Relaxed structures: Pnma NiGe(001) on P-4m2 Si3Ge(210) [diamond structure (310)]

5 cells of NiGe(001) on 2 of Si3Ge(210), with [100] along [001]; the film is strained by +3.4% and +1.0% in the plane and −2.6% along its normal. The learned potential PET-MAD placed the film on the substrate, for up to three pairs of terminations. DFT then relaxed up to 6 Å on each side of the interface, with the rest of the substrate held and the rest of the film rigid, and the same atoms of each slab alone.

The interface (66 Ge, 12 H, 40 Ni and 78 Si atoms), relaxed in r2SCAN+rVV10:
196
Lattice="5.496 0 0 0 17.2986 0 0 0 48" pbc="T T F"
H 2.479 3.709 6.879
H 2.479 12.359 6.879
H 4.026 5.462 7.311
H 4.026 14.111 7.311
H 1.049 2.549 7.849
H 0.542 6.645 7.765
H 1.049 11.198 7.849
H 0.542 15.294 7.765
Si 2.993 4.599 7.948
Si 2.993 13.249 7.948
H 4.925 0.759 7.96
H 4.925 9.408 7.96
H 3.539 8.232 8.65
H 3.539 16.881 8.65
Ge 0.106 1.829 8.803
Si 1.391 6.06 8.844
Ge 0.106 10.479 8.803
Si 1.391 14.709 8.844
Si 4.093 3.449 9.677
Si 4.093 12.098 9.677
Si 2.689 7.753 9.772
Si 2.689 16.402 9.772
Si 1.395 0.883 10.564
Ge 0 5.164 10.557
Si 1.395 9.532 10.564
Ge 0 13.814 10.557
Si 2.749 2.6 11.416
Si 4.098 6.901 11.439
Si 2.749 11.25 11.416
Si 4.098 15.55 11.439
Ge 5.485 0.002 12.285
Si 1.411 4.33 12.29
Ge 5.485 8.652 12.285
Si 1.411 12.979 12.29
Si 4.085 1.734 13.152
Si 2.752 6.053 13.164
Si 4.085 10.383 13.152
Si 2.752 14.702 13.164
Ge 0 3.46 14.019
Si 1.401 7.784 14.019
Ge 0 12.109 14.019
Si 1.401 16.434 14.019
Si 2.748 0.865 14.884
Si 4.095 5.19 14.884
Si 2.748 9.514 14.884
Si 4.095 13.839 14.884
Si 1.401 2.595 15.749
Ge 0 6.919 15.749
Si 1.401 11.244 15.749
Ge 0 15.569 15.749
Si 4.095 0 16.614
Si 2.748 4.325 16.614
Si 4.095 8.649 16.614
Si 2.748 12.974 16.614
Ge 0 1.73 17.479
Si 1.401 6.054 17.479
Ge 0 10.379 17.479
Si 1.401 14.704 17.479
Si 4.095 3.46 18.343
Si 2.748 7.784 18.343
Si 4.095 12.109 18.343
Si 2.748 16.434 18.343
Si 1.401 0.865 19.208
Ge 0 5.19 19.208
Si 1.401 9.514 19.208
Ge 0 13.839 19.208
Si 2.748 2.595 20.073
Si 4.095 6.919 20.073
Si 2.748 11.244 20.073
Si 4.095 15.569 20.073
Ge 0 0 20.938
Si 1.401 4.325 20.938
Ge 0 8.649 20.938
Si 1.401 12.974 20.938
Si 4.095 1.73 21.803
Si 2.748 6.054 21.803
Si 4.095 10.379 21.803
Si 2.748 14.704 21.803
Ge 0 3.46 22.668
Si 1.401 7.784 22.668
Ge 0 12.109 22.668
Si 1.401 16.434 22.668
Si 2.748 0.865 23.533
Si 4.095 5.19 23.533
Si 2.748 9.514 23.533
Si 4.095 13.839 23.533
Si 1.401 2.595 24.398
Ge 0 6.919 24.398
Si 1.401 11.244 24.398
Ge 0 15.569 24.398
Si 4.137 0.019 25.229
Si 2.711 4.34 25.235
Si 2.701 13.005 25.233
Si 4.101 8.651 25.274
Ge 0.021 10.387 26.143
Ge 5.491 1.764 26.156
Si 1.378 6.045 26.161
Si 1.375 14.712 26.208
Si 4.084 12.165 26.897
Si 2.861 16.41 26.949
Si 4.06 3.544 26.961
Si 2.761 7.742 26.997
Si 1.535 0.825 27.749
Ge 5.425 5.256 27.916
Si 1.424 9.442 27.85
Ge 5.37 13.886 27.984
Si 2.799 11.216 28.585
Si 2.773 2.566 28.656
Si 4.022 6.992 28.852
Si 4.09 15.774 28.892
Si 1.095 12.508 29.506
Si 0.731 3.782 29.646
Ge 0.463 17.115 29.607
Ge 0.009 8.721 29.672
Si 4.705 1.94 30.099
Si 4.569 10.931 30.219
Ge 2.712 6.478 30.891
Ge 2.827 16.659 30.883
Ge 2.501 13.491 31.178
Ge 2.515 3.054 31.274
Ge 2.454 9.906 31.347
Ni 0.901 1.146 31.681
Ni 1.066 4.862 31.663
Ni 1.067 8.048 31.668
Ni 0.818 11.663 31.686
Ni 0.971 15.417 31.698
Ni 3.715 1.285 32.186
Ni 3.688 4.801 32.347
Ni 3.731 11.712 32.31
Ni 3.66 8.138 32.42
Ni 3.634 15.103 32.463
Ge 5.373 13.518 32.826
Ge 5.366 3.081 32.851
Ge 5.326 6.461 32.879
Ge 5.353 9.822 32.897
Ge 5.225 16.863 32.964
Ge 1.966 1.292 33.877
Ge 1.976 4.77 33.928
Ge 1.947 11.685 33.884
Ge 1.958 8.178 33.959
Ge 1.911 15.144 33.965
Ni 3.628 3.014 34.455
Ni 3.644 6.456 34.526
Ni 3.608 9.961 34.465
Ni 3.637 13.386 34.475
Ni 3.565 16.877 34.523
Ni 0.886 3.01 35.14
Ni 0.86 13.394 35.148
Ni 0.851 6.463 35.171
Ni 0.874 9.948 35.165
Ni 0.853 16.894 35.171
Ge 4.69 1.308 35.739
Ge 4.701 4.724 35.736
Ge 4.693 8.221 35.725
Ge 4.698 11.668 35.724
Ge 4.694 15.126 35.728
Ge 2.59 3.022 36.731
Ge 2.59 6.482 36.731
Ge 2.59 9.941 36.731
Ge 2.59 13.401 36.731
Ge 2.59 16.861 36.731
Ni 0.928 1.295 37.309
Ni 0.928 4.754 37.309
Ni 0.928 8.214 37.309
Ni 0.928 11.674 37.309
Ni 0.928 15.133 37.309
Ni 3.639 1.292 37.984
Ni 3.639 4.752 37.984
Ni 3.639 8.212 37.984
Ni 3.639 11.672 37.984
Ni 3.639 15.131 37.984
Ge 5.287 3.024 38.468
Ge 5.287 6.484 38.468
Ge 5.287 9.943 38.468
Ge 5.287 13.403 38.468
Ge 5.287 16.863 38.468
Ge 1.953 1.292 39.634
Ge 1.953 4.752 39.634
Ge 1.953 8.212 39.634
Ge 1.953 11.671 39.634
Ge 1.953 15.131 39.634
Ni 3.582 3.023 40.074
Ni 3.582 6.483 40.074
Ni 3.582 9.943 40.074
Ni 3.582 13.402 40.074
Ni 3.582 16.862 40.074
Ni 0.729 3.022 40.658
Ni 0.729 6.481 40.658
Ni 0.729 9.941 40.658
Ni 0.729 13.401 40.658
Ni 0.729 16.86 40.658
Ge 4.71 1.291 41.148
Ge 4.71 4.75 41.148
Ge 4.71 8.21 41.148
Ge 4.71 11.67 41.148
Ge 4.71 15.129 41.148

The strained slab of Pnma NiGe(001) alone (40 Ge and 40 Ni atoms), relaxed in r2SCAN+rVV10:
80
Lattice="5.496 0 0 0 17.2986 0 0 0 23.04" pbc="T T F"
Ge 2.247 10.048 6.469
Ge 2.24 16.763 6.455
Ge 2.885 13.408 6.558
Ge 2.779 2.944 6.79
Ge 2.745 6.551 6.816
Ni 1.091 1.37 7.211
Ni 1.082 8.155 7.215
Ni 1.117 4.71 7.262
Ni 1.136 12.004 7.257
Ni 1.134 14.812 7.255
Ni 3.67 0.933 7.658
Ni 3.671 8.56 7.661
Ni 3.66 11.439 7.712
Ni 3.66 15.381 7.707
Ni 3.704 4.754 7.849
Ge 5.237 2.973 8.124
Ge 5.267 6.507 8.12
Ge 5.04 13.408 8.074
Ge 5.488 10.035 8.188
Ge 5.494 16.779 8.191
Ge 2.037 1.243 9.348
Ge 2.036 8.26 9.348
Ge 1.986 4.754 9.411
Ge 2.026 11.639 9.382
Ge 2.028 15.166 9.38
Ni 3.631 2.993 9.84
Ni 3.638 6.516 9.831
Ni 3.687 9.949 9.866
Ni 3.605 13.403 9.873
Ni 3.687 16.854 9.869
Ni 0.869 2.984 10.508
Ni 0.87 6.522 10.508
Ni 0.856 9.936 10.535
Ni 0.884 13.404 10.502
Ni 0.856 16.866 10.536
Ge 4.7 1.293 11.111
Ge 4.705 4.755 11.072
Ge 4.7 8.212 11.11
Ge 4.713 11.689 11.102
Ge 4.713 15.115 11.103
Ge 2.593 3.022 12.1
Ge 2.593 6.482 12.1
Ge 2.593 9.941 12.1
Ge 2.593 13.401 12.1
Ge 2.593 16.861 12.1
Ni 0.932 1.295 12.677
Ni 0.932 4.754 12.677
Ni 0.932 8.214 12.677
Ni 0.932 11.674 12.677
Ni 0.932 15.133 12.677
Ni 3.643 1.292 13.352
Ni 3.643 4.752 13.352
Ni 3.643 8.212 13.352
Ni 3.643 11.672 13.352
Ni 3.643 15.131 13.352
Ge 5.291 3.024 13.836
Ge 5.291 6.484 13.836
Ge 5.291 9.943 13.836
Ge 5.291 13.403 13.836
Ge 5.291 16.863 13.836
Ge 1.957 1.292 15.003
Ge 1.957 4.752 15.003
Ge 1.957 8.212 15.003
Ge 1.957 11.671 15.003
Ge 1.957 15.131 15.003
Ni 3.585 3.023 15.442
Ni 3.585 6.483 15.442
Ni 3.585 9.943 15.442
Ni 3.585 13.402 15.442
Ni 3.585 16.862 15.442
Ni 0.733 3.022 16.027
Ni 0.733 6.481 16.027
Ni 0.733 9.941 16.027
Ni 0.733 13.401 16.027
Ni 0.733 16.86 16.027
Ge 4.714 1.291 16.516
Ge 4.714 4.75 16.516
Ge 4.714 8.21 16.516
Ge 4.714 11.67 16.516
Ge 4.714 15.129 16.516
